Relaxed structures from a DFT study of H2O adsorbed on bare Nb(110)

They can include metastable forms and reference structures, such as a clean host or a free molecule. Learned potentials proposed many of the starting structures, and made any amorphous part.

A slab (H2Nb64O), relaxed in r2SCAN+rVV10 with the first 32 atoms held:
67
Lattice="11.4108 0 0 -3.8036 10.7582 0 0 0 24" pbc="T T F"
Nb 0.951 1.345 5
Nb 3.804 1.345 5
Nb 6.656 1.345 5
Nb 9.509 1.345 5
Nb 0 4.034 5
Nb 2.853 4.034 5
Nb 5.705 4.034 5
Nb 8.558 4.034 5
Nb -0.951 6.724 5
Nb 1.902 6.724 5
Nb 4.755 6.724 5
Nb 7.607 6.724 5
Nb -1.902 9.413 5
Nb 0.951 9.413 5
Nb 3.804 9.413 5
Nb 6.656 9.413 5
Nb 0 0 7.329
Nb 2.853 0 7.329
Nb 5.705 0 7.329
Nb 8.558 0 7.329
Nb -0.951 2.689 7.329
Nb 1.902 2.689 7.329
Nb 4.755 2.689 7.329
Nb 7.607 2.689 7.329
Nb -1.902 5.379 7.329
Nb 0.951 5.379 7.329
Nb 3.804 5.379 7.329
Nb 6.656 5.379 7.329
Nb -2.853 8.069 7.329
Nb 0 8.069 7.329
Nb 2.853 8.069 7.329
Nb 5.705 8.069 7.329
Nb -0.967 6.739 9.649
Nb 4.762 6.712 9.636
Nb 7.607 6.723 9.642
Nb -1.912 9.413 9.632
Nb 3.824 9.393 9.65
Nb 6.67 9.407 9.64
Nb 3.803 1.344 9.709
Nb 6.669 1.33 9.672
Nb 9.516 1.343 9.66
Nb 0.942 1.353 9.666
Nb -0.019 4.048 9.669
Nb 2.845 4.032 9.698
Nb 5.713 4.037 9.651
Nb 8.553 4.035 9.656
Nb 1.893 6.727 9.672
Nb 0.951 9.415 9.676
Nb 0.014 0.014 11.872
Nb 7.625 2.669 11.9
Nb 10.427 2.725 11.903
Nb 3.795 5.345 11.915
Nb 0.878 5.416 11.902
Nb 6.647 5.362 11.888
Nb 9.449 5.416 11.905
Nb 5.724 8.032 11.877
Nb -2.855 8.088 11.89
Nb -0.033 8.107 11.907
Nb 2.879 8.054 11.891
Nb 2.005 10.673 11.884
Nb 4.798 10.708 11.892
Nb 1.863 2.722 11.977
Nb 4.813 2.676 11.951
Nb -0.982 10.741 11.955
H 2.293 4.442 12.991
O 3.426 1.629 13.285
H 3.438 1.614 14.249

A slab (H2Nb64O), relaxed in rev-vdW-DF2 with the first 32 atoms held:
67
Lattice="11.4062 0 0 -3.8021 10.7539 0 0 0 23.9904" pbc="T T F"
Nb 0.951 1.345 4.998
Nb 3.803 1.345 4.998
Nb 6.653 1.345 4.998
Nb 9.505 1.345 4.998
Nb 0 4.032 4.998
Nb 2.852 4.032 4.998
Nb 5.703 4.032 4.998
Nb 8.555 4.032 4.998
Nb -0.951 6.721 4.998
Nb 1.901 6.721 4.998
Nb 4.753 6.721 4.998
Nb 7.604 6.721 4.998
Nb -1.901 9.409 4.998
Nb 0.951 9.409 4.998
Nb 3.803 9.409 4.998
Nb 6.653 9.409 4.998
Nb 0 0 7.326
Nb 2.852 0 7.326
Nb 5.703 0 7.326
Nb 8.555 0 7.326
Nb -0.951 2.688 7.326
Nb 1.901 2.688 7.326
Nb 4.753 2.688 7.326
Nb 7.604 2.688 7.326
Nb -1.901 5.377 7.326
Nb 0.951 5.377 7.326
Nb 3.803 5.377 7.326
Nb 6.653 5.377 7.326
Nb -2.852 8.066 7.326
Nb 0 8.066 7.326
Nb 2.852 8.066 7.326
Nb 5.703 8.066 7.326
Nb 0.944 1.344 9.657
Nb 3.815 1.343 9.673
Nb 6.651 1.347 9.671
Nb 9.502 1.337 9.663
Nb -0.002 4.035 9.656
Nb 2.852 4.037 9.685
Nb 5.703 4.028 9.685
Nb 8.556 4.03 9.656
Nb -0.947 6.728 9.663
Nb 1.904 6.719 9.671
Nb 4.74 6.723 9.673
Nb 7.61 6.721 9.657
Nb -1.898 9.411 9.664
Nb 0.951 9.411 9.669
Nb 3.802 9.408 9.669
Nb 6.65 9.408 9.664
Nb 2.867 0.006 11.9
Nb 5.691 0.02 11.906
Nb 11.402 0.001 11.904
Nb 1.832 2.692 11.861
Nb 7.61 2.688 11.91
Nb 10.453 2.677 11.899
Nb -1.899 5.388 11.899
Nb 0.944 5.377 11.91
Nb 6.722 5.373 11.861
Nb 2.863 8.045 11.906
Nb -2.847 8.064 11.904
Nb -0.025 8.087 11.905
Nb 5.688 8.059 11.9
Nb 4.777 10.732 11.905
Nb 4.793 2.667 11.97
Nb 3.761 5.399 11.97
O 4.277 4.033 13.943
H 3.498 3.833 14.508
H 5.058 4.234 14.506

A slab (H2Nb64O), relaxed in vdW-DF2 with the first 32 atoms held:
67
Lattice="11.7131 0 0 -3.9044 11.0433 0 0 0 24.636" pbc="T T F"
Nb 0.976 1.381 5.133
Nb 3.905 1.381 5.133
Nb 6.832 1.381 5.133
Nb 9.761 1.381 5.133
Nb 0 4.141 5.133
Nb 2.929 4.141 5.133
Nb 5.856 4.141 5.133
Nb 8.785 4.141 5.133
Nb -0.976 6.902 5.133
Nb 1.952 6.902 5.133
Nb 4.881 6.902 5.133
Nb 7.809 6.902 5.133
Nb -1.952 9.662 5.133
Nb 0.976 9.662 5.133
Nb 3.905 9.662 5.133
Nb 6.832 9.662 5.133
Nb 0 0 7.523
Nb 2.929 0 7.523
Nb 5.856 0 7.523
Nb 8.785 0 7.523
Nb -0.976 2.76 7.523
Nb 1.952 2.76 7.523
Nb 4.881 2.76 7.523
Nb 7.809 2.76 7.523
Nb -1.952 5.521 7.523
Nb 0.976 5.521 7.523
Nb 3.905 5.521 7.523
Nb 6.832 5.521 7.523
Nb -2.929 8.283 7.523
Nb 0 8.283 7.523
Nb 2.929 8.283 7.523
Nb 5.856 8.283 7.523
Nb 0.969 1.381 9.912
Nb 3.918 1.378 9.93
Nb 6.83 1.382 9.924
Nb 9.758 1.373 9.917
Nb -0.001 4.143 9.911
Nb 2.928 4.147 9.943
Nb 5.857 4.135 9.943
Nb 8.785 4.139 9.911
Nb -0.974 6.909 9.917
Nb 1.954 6.9 9.924
Nb 4.867 6.904 9.93
Nb 7.816 6.902 9.912
Nb -1.949 9.664 9.919
Nb 0.975 9.665 9.923
Nb 3.905 9.661 9.923
Nb 6.83 9.662 9.919
Nb 2.944 0.002 12.207
Nb 5.843 0.024 12.212
Nb 11.706 0.003 12.212
Nb 10.736 2.748 12.207
Nb 1.876 2.762 12.168
Nb 7.812 2.759 12.216
Nb -1.951 5.534 12.206
Nb 0.973 5.524 12.216
Nb 6.909 5.52 12.168
Nb -2.921 8.279 12.212
Nb -0.029 8.306 12.21
Nb 2.941 8.259 12.211
Nb 5.841 8.28 12.207
Nb 4.909 11.02 12.21
Nb 4.933 2.72 12.272
Nb 3.851 5.562 12.272
O 4.393 4.142 14.341
H 3.623 3.943 14.914
H 5.163 4.341 14.912

A slab (H2Nb64O), relaxed in RPBE with the first 32 atoms held:
67
Lattice="11.5317 0 0 -3.8439 10.8722 0 0 0 24.2544" pbc="T T F"
Nb 0.961 1.359 5.053
Nb 3.844 1.359 5.053
Nb 6.727 1.359 5.053
Nb 9.61 1.359 5.053
Nb 0 4.077 5.053
Nb 2.883 4.077 5.053
Nb 5.766 4.077 5.053
Nb 8.649 4.077 5.053
Nb -0.961 6.795 5.053
Nb 1.922 6.795 5.053
Nb 4.805 6.795 5.053
Nb 7.688 6.795 5.053
Nb -1.922 9.513 5.053
Nb 0.961 9.513 5.053
Nb 3.844 9.513 5.053
Nb 6.727 9.513 5.053
Nb 0 0 7.407
Nb 2.883 0 7.407
Nb 5.766 0 7.407
Nb 8.649 0 7.407
Nb -0.961 2.717 7.407
Nb 1.922 2.717 7.407
Nb 4.805 2.717 7.407
Nb 7.688 2.717 7.407
Nb -1.922 5.436 7.407
Nb 0.961 5.436 7.407
Nb 3.844 5.436 7.407
Nb 6.727 5.436 7.407
Nb -2.883 8.155 7.407
Nb 0 8.155 7.407
Nb 2.883 8.155 7.407
Nb 5.766 8.155 7.407
Nb 0.954 1.359 9.756
Nb 3.855 1.359 9.777
Nb 6.723 1.363 9.772
Nb 9.607 1.351 9.763
Nb -0.002 4.079 9.756
Nb 2.881 4.083 9.788
Nb 5.767 4.071 9.788
Nb 8.651 4.075 9.756
Nb -0.959 6.803 9.763
Nb 1.926 6.791 9.772
Nb 4.794 6.795 9.776
Nb 7.695 6.795 9.756
Nb -1.918 9.514 9.765
Nb 0.961 9.515 9.771
Nb 3.844 9.511 9.771
Nb 6.723 9.512 9.765
Nb 2.9 0.001 12.011
Nb 5.746 0.03 12.015
Nb 11.524 0.005 12.015
Nb 1.845 2.724 11.97
Nb 7.696 2.715 12.02
Nb 10.572 2.706 12.012
Nb -1.923 5.448 12.012
Nb 0.953 5.439 12.02
Nb 6.804 5.431 11.97
Nb -2.875 8.149 12.015
Nb 2.902 8.123 12.015
Nb -0.028 8.178 12.016
Nb 5.749 8.153 12.011
Nb 4.833 10.848 12.016
Nb 4.85 2.694 12.085
Nb 3.798 5.46 12.085
O 4.325 4.078 14.178
H 3.556 3.879 14.749
H 5.094 4.276 14.747

A slab (H2Nb64O), relaxed in rev-vdW-DF2 with the first 32 atoms held:
67
Lattice="11.4062 0 0 -3.8021 10.7539 0 0 0 23.9904" pbc="T T F"
Nb 0.951 1.345 4.998
Nb 3.803 1.345 4.998
Nb 6.653 1.345 4.998
Nb 9.505 1.345 4.998
Nb 0 4.032 4.998
Nb 2.852 4.032 4.998
Nb 5.703 4.032 4.998
Nb 8.555 4.032 4.998
Nb -0.951 6.721 4.998
Nb 1.901 6.721 4.998
Nb 4.753 6.721 4.998
Nb 7.604 6.721 4.998
Nb -1.901 9.409 4.998
Nb 0.951 9.409 4.998
Nb 3.803 9.409 4.998
Nb 6.653 9.409 4.998
Nb 0 0 7.326
Nb 2.852 0 7.326
Nb 5.703 0 7.326
Nb 8.555 0 7.326
Nb -0.951 2.688 7.326
Nb 1.901 2.688 7.326
Nb 4.753 2.688 7.326
Nb 7.604 2.688 7.326
Nb -1.901 5.377 7.326
Nb 0.951 5.377 7.326
Nb 3.803 5.377 7.326
Nb 6.653 5.377 7.326
Nb -2.852 8.066 7.326
Nb 0 8.066 7.326
Nb 2.852 8.066 7.326
Nb 5.703 8.066 7.326
Nb 4.761 6.709 9.643
Nb 7.604 6.72 9.648
Nb -1.908 9.41 9.639
Nb 6.666 9.405 9.646
Nb 3.801 1.344 9.716
Nb 6.665 1.332 9.676
Nb 9.511 1.343 9.665
Nb 0.944 1.351 9.669
Nb -0.017 4.047 9.673
Nb 2.844 4.031 9.7
Nb 5.71 4.034 9.656
Nb 8.551 4.033 9.661
Nb -0.966 6.736 9.655
Nb 1.893 6.725 9.676
Nb 0.951 9.411 9.68
Nb 3.819 9.392 9.656
Nb 0.015 0.016 11.879
Nb 7.623 2.669 11.907
Nb 10.428 2.721 11.909
Nb 3.798 5.342 11.92
Nb 0.878 5.42 11.907
Nb 6.645 5.358 11.893
Nb 9.453 5.41 11.91
Nb 2.88 8.047 11.897
Nb 5.719 8.031 11.883
Nb -2.852 8.087 11.894
Nb -0.03 8.102 11.914
Nb 2.001 10.676 11.889
Nb 4.795 10.711 11.897
Nb 1.861 2.723 11.977
Nb 4.812 2.673 11.96
Nb -0.974 10.734 11.964
H 2.287 4.445 13
O 3.389 1.652 13.301
H 3.393 1.646 14.275

A slab (H2Nb64O), relaxed in vdW-DF2 with the first 32 atoms held:
67
Lattice="11.7131 0 0 -3.9044 11.0433 0 0 0 24.636" pbc="T T F"
Nb 0.976 1.381 5.133
Nb 3.905 1.381 5.133
Nb 6.832 1.381 5.133
Nb 9.761 1.381 5.133
Nb 0 4.141 5.133
Nb 2.929 4.141 5.133
Nb 5.856 4.141 5.133
Nb 8.785 4.141 5.133
Nb -0.976 6.902 5.133
Nb 1.952 6.902 5.133
Nb 4.881 6.902 5.133
Nb 7.809 6.902 5.133
Nb -1.952 9.662 5.133
Nb 0.976 9.662 5.133
Nb 3.905 9.662 5.133
Nb 6.832 9.662 5.133
Nb 0 0 7.523
Nb 2.929 0 7.523
Nb 5.856 0 7.523
Nb 8.785 0 7.523
Nb -0.976 2.76 7.523
Nb 1.952 2.76 7.523
Nb 4.881 2.76 7.523
Nb 7.809 2.76 7.523
Nb -1.952 5.521 7.523
Nb 0.976 5.521 7.523
Nb 3.905 5.521 7.523
Nb 6.832 5.521 7.523
Nb -2.929 8.283 7.523
Nb 0 8.283 7.523
Nb 2.929 8.283 7.523
Nb 5.856 8.283 7.523
Nb 0.969 1.389 9.924
Nb 6.844 1.369 9.93
Nb 9.768 1.379 9.92
Nb 5.864 4.142 9.913
Nb 8.78 4.143 9.918
Nb -0.018 4.157 9.927
Nb -0.992 6.918 9.911
Nb 1.944 6.905 9.93
Nb 4.889 6.889 9.898
Nb 7.808 6.9 9.905
Nb 3.923 9.644 9.91
Nb -1.959 9.664 9.896
Nb 0.975 9.666 9.934
Nb 6.846 9.657 9.901
Nb 3.902 1.381 9.973
Nb 2.92 4.139 9.955
Nb 0.019 0.018 12.182
Nb 7.82 2.741 12.215
Nb 10.714 2.795 12.214
Nb 3.896 5.485 12.228
Nb 6.817 5.495 12.201
Nb 0.9 5.566 12.215
Nb 9.708 5.56 12.215
Nb 5.871 8.243 12.188
Nb -2.923 8.307 12.202
Nb -0.031 8.323 12.221
Nb 2.96 8.262 12.203
Nb 2.061 10.958 12.189
Nb 4.925 10.996 12.203
Nb 4.951 2.744 12.271
Nb 1.888 2.816 12.29
Nb -1.004 11.028 12.276
H 2.338 4.577 13.306
O 3.46 1.719 13.635
H 3.465 1.714 14.605

A slab (H2Nb64O), relaxed in RPBE with the first 32 atoms held:
67
Lattice="11.5317 0 0 -3.8439 10.8722 0 0 0 24.2544" pbc="T T F"
Nb 0.961 1.359 5.053
Nb 3.844 1.359 5.053
Nb 6.727 1.359 5.053
Nb 9.61 1.359 5.053
Nb 0 4.077 5.053
Nb 2.883 4.077 5.053
Nb 5.766 4.077 5.053
Nb 8.649 4.077 5.053
Nb -0.961 6.795 5.053
Nb 1.922 6.795 5.053
Nb 4.805 6.795 5.053
Nb 7.688 6.795 5.053
Nb -1.922 9.513 5.053
Nb 0.961 9.513 5.053
Nb 3.844 9.513 5.053
Nb 6.727 9.513 5.053
Nb 0 0 7.407
Nb 2.883 0 7.407
Nb 5.766 0 7.407
Nb 8.649 0 7.407
Nb -0.961 2.717 7.407
Nb 1.922 2.717 7.407
Nb 4.805 2.717 7.407
Nb 7.688 2.717 7.407
Nb -1.922 5.436 7.407
Nb 0.961 5.436 7.407
Nb 3.844 5.436 7.407
Nb 6.727 5.436 7.407
Nb -2.883 8.155 7.407
Nb 0 8.155 7.407
Nb 2.883 8.155 7.407
Nb 5.766 8.155 7.407
Nb 4.813 6.783 9.744
Nb -1.931 9.513 9.74
Nb 6.74 9.508 9.747
Nb 6.737 1.347 9.778
Nb 0.956 1.366 9.772
Nb 3.843 1.359 9.818
Nb 9.616 1.358 9.767
Nb -0.015 4.09 9.774
Nb 2.877 4.073 9.799
Nb 5.772 4.08 9.757
Nb 8.645 4.078 9.763
Nb -0.976 6.81 9.757
Nb 1.914 6.798 9.777
Nb 7.688 6.793 9.75
Nb 0.961 9.516 9.781
Nb 3.862 9.495 9.756
Nb 0.017 0.017 11.988
Nb 7.699 2.7 12.017
Nb 10.548 2.753 12.017
Nb 3.836 5.399 12.031
Nb 6.716 5.414 12.004
Nb 0.895 5.469 12.017
Nb 9.559 5.47 12.02
Nb 2.91 8.139 12.01
Nb 5.782 8.117 11.992
Nb -2.879 8.178 12.007
Nb -0.031 8.194 12.022
Nb 2.029 10.786 11.999
Nb 4.845 10.828 12.009
Nb 4.862 2.707 12.078
Nb 1.888 2.757 12.095
Nb -0.991 10.856 12.081
H 2.31 4.495 13.11
O 3.443 1.658 13.444
H 3.44 1.656 14.415
